Relaxed surfaces of BaSnO2S (P4/mmm)

Miller indices refer to the conventional cell with roughly a = 4.3 Å, c = 5.0 Å. A slab's termination, or an adsorbate's site, needn't be the most stable one. Unless it was free, the lattice is the bulk crystal's, which may come from another functional.

A (102) slab (12 Ba, 24 O, 12 S and 12 Sn atoms), relaxed in r2SCAN+rVV10 with the first 24 atoms held:
60
Lattice="8.4366 0 0 0 9.7854 0 0 0 28.6229" pbc="T T F"
Ba 2.109 1.949 12.174
Ba 6.327 1.949 12.174
O 0 6.842 12.174
O 4.218 6.842 12.174
S 0 0.131 13.243
S 4.218 0.131 13.243
Sn 0 5.024 13.243
O 2.109 5.024 13.243
Sn 4.218 5.024 13.243
O 6.327 5.024 13.243
O 0 3.205 14.311
O 4.218 3.205 14.311
Ba 2.109 8.098 14.311
Ba 6.327 8.098 14.311
Sn 0 1.387 15.38
O 2.109 1.387 15.38
Sn 4.218 1.387 15.38
O 6.327 1.387 15.38
S 0 6.279 15.38
S 4.218 6.279 15.38
Ba 2.109 4.461 16.449
Ba 6.327 4.461 16.449
O 0 9.354 16.449
O 4.218 9.354 16.449
Ba 2.111 9.681 7.23
O 0.529 1.775 7.38
O 3.691 1.778 7.379
S 0.03 7.757 8.79
S 4.189 7.756 8.79
Sn 4.446 2.072 9.069
Sn 8.21 2.071 9.068
O 6.328 1.743 9.394
Ba 6.328 6.2 10.446
O 0.409 0.856 10.466
O 3.808 0.855 10.465
Ba 2.109 6.135 10.452
S 0.013 3.945 10.629
S 4.205 3.945 10.63
Sn 0.041 8.716 11.003
Sn 4.178 8.716 11.003
O 6.327 8.77 11.324
O 2.109 8.559 11.446
O 6.328 7.636 17.177
O 2.109 7.426 17.299
Sn 4.259 7.479 17.62
Sn 8.396 7.479 17.62
S 4.232 2.465 17.994
S 8.423 2.465 17.993
Ba 2.109 0.21 18.177
Ba 6.328 0.275 18.171
O 4.627 5.555 18.157
O 8.026 5.555 18.158
O 2.109 4.667 19.229
Sn 0.228 4.338 19.554
Sn 3.991 4.34 19.554
S 4.248 8.439 19.833
S 8.407 8.439 19.833
O 4.747 4.635 21.243
O 7.909 4.632 21.244
Ba 6.329 6.515 21.393

A (102) slab (6 Ba, 12 O, 6 S and 6 Sn atoms), relaxed in r2SCAN+rVV10 with the first 10 atoms held:
30
Lattice="4.2183 0 0 0 9.7854 0 0 0 27.5543" pbc="T T F"
Ba 2.109 1.949 12.174
O 0 6.842 12.174
S 0 0.131 13.243
Sn 0 5.024 13.243
O 2.109 5.024 13.243
O 0 3.205 14.311
Ba 2.109 8.098 14.311
Sn 0 1.387 15.38
O 2.109 1.387 15.38
S 0 6.279 15.38
O 0 3.337 7.663
Ba 2.109 9.405 8.322
Ba 2.109 4.781 8.433
S 0 7.18 8.57
O 2.109 2.098 9.326
Sn 0 2.261 9.28
O 0 0.31 9.683
S 0 4.078 10.854
Sn 0 8.271 10.869
O 2.109 8.707 10.867
Ba 2.109 4.295 16.29
O 0 9.441 16.516
O 2.109 7.629 17.218
Sn 0 7.512 17.581
S 0 2.445 17.876
O 0 5.513 17.96
Ba 2.109 0.278 18.255
Sn 0 4.342 19.514
O 2.109 4.189 19.81
S 0 8.314 19.847

A (211) slab (12 Ba, 24 O, 12 S and 12 Sn atoms), relaxed in r2SCAN+rVV10 with the first 24 atoms held:
60
Lattice="6.5094 0 0 -2.0846 15.3727 0 0 0 26.3789" pbc="T T F"
S 1.888 0.972 11.426
O 5.143 0.972 11.426
S 0.846 8.659 11.426
O 4.1 8.659 11.426
O 0 3.473 12.308
Ba 3.255 3.473 12.308
Sn 2.734 7.316 12.308
O -1.042 11.159 12.308
Ba 2.212 11.159 12.308
Sn 1.691 15.002 12.308
O 1.367 5.973 13.189
S 4.622 5.973 13.189
O 0.325 13.659 13.189
S 3.579 13.659 13.189
Ba 0.521 0.787 14.071
O 3.776 0.787 14.071
Sn 0 4.63 14.071
Ba -0.521 8.473 14.071
O 2.734 8.473 14.071
Sn -1.042 12.316 14.071
S 1.888 3.287 14.953
O 5.143 3.287 14.953
S 0.846 10.974 14.953
O 4.1 10.974 14.953
S 0.25 13.891 7.496
O 1.342 6.391 8.29
S 4.518 4.006 8.639
Ba 3.71 1.029 8.813
Ba 2.633 8.602 8.801
S 3.552 11.571 8.916
O 6.244 1.232 9.029
O 5.224 8.875 9.027
Sn 2.427 5.033 9.088
Sn 1.412 12.647 9.052
O 1.449 3.584 9.947
O 0.406 11.295 10.016
Ba -0.747 6.515 10.087
Ba -1.859 14.199 10.155
O 1.887 14.027 10.467
Sn -0.038 2.379 10.611
O 3.05 6.2 10.607
Sn -1.124 10.074 10.591
Sn 3.814 1.881 15.768
Sn 2.815 9.558 15.788
O -1.359 13.433 15.772
O -0.195 5.606 15.912
Ba 3.55 5.433 16.223
Ba 2.439 13.117 16.292
O 2.326 0.675 16.432
O 1.286 8.337 16.363
O 4.041 3.027 17.35
Sn 0.279 6.985 17.327
Sn -0.736 14.599 17.291
O 2.977 10.758 17.352
S 4.649 8.061 17.463
Ba 0.066 3.231 17.565
Ba -0.942 11.03 17.578
S 5.768 0.253 17.74
O 0.349 13.241 18.089
S 1.441 5.741 18.882

A (212) slab (7 Ba, 14 O, 7 S and 7 Sn atoms), relaxed in r2SCAN+rVV10 with the first 12 atoms held:
35
Lattice="6.5094 0 0 -2.7336 9.0276 0 0 0 26.3084" pbc="T T F"
O 1.042 4.258 11.653
Ba 4.297 4.258 11.653
Sn 1.042 2.287 12.404
O -0.325 6.8 12.404
S 2.93 6.8 12.404
O 1.042 0.316 13.154
Ba 4.297 0.316 13.154
O -0.325 2.858 13.905
S 2.93 2.858 13.905
Sn -1.691 7.372 13.905
Ba 1.563 5.401 14.655
O 4.818 5.401 14.655
S 2.911 0.833 7.629
Ba 2.642 7.743 8.346
Ba 1.491 3.359 8.904
S -1.037 6.627 9.285
O 2.145 5.622 9.474
O 0.156 0.565 9.713
O 5.549 2.821 9.698
Sn 2.319 0.022 9.784
O 1.251 8.242 10.518
S 5.78 1.557 10.568
O 2.431 1.738 10.916
Sn 0.914 6.219 10.962
Sn 4.826 3.396 15.433
O 3.568 7.95 15.474
S 0.133 7.983 15.579
Ba 1.053 1.382 15.805
O 4.874 1.402 15.774
O 3.29 4.032 16.619
Sn 2.169 8.583 16.963
Ba -1.764 6.315 17.28
S -0.105 3.759 17.384
O 2.128 6.383 17.437
Sn 2.141 4.53 18.276

A (001) slab (3 Ba, 6 O, 3 S and 3 Sn atoms), relaxed in r2SCAN+rVV10 with the first 5 atoms held:
15
Lattice="4.2183 0 0 0 4.2183 0 0 0 28.1942" pbc="T T F"
Sn 0 0 12.858
O 2.109 0 12.858
O 0 2.109 12.858
S 0 0 15.337
Ba 2.109 2.109 15.337
Sn 0 0 7.851
O 2.109 0 7.916
O 0 2.109 7.916
Ba 2.109 2.109 10.003
S 0 0 10.338
O 2.109 0 17.769
O 0 2.109 17.769
Sn 0 0 17.864
Ba 2.109 2.109 19.684
S 0 0 20.372
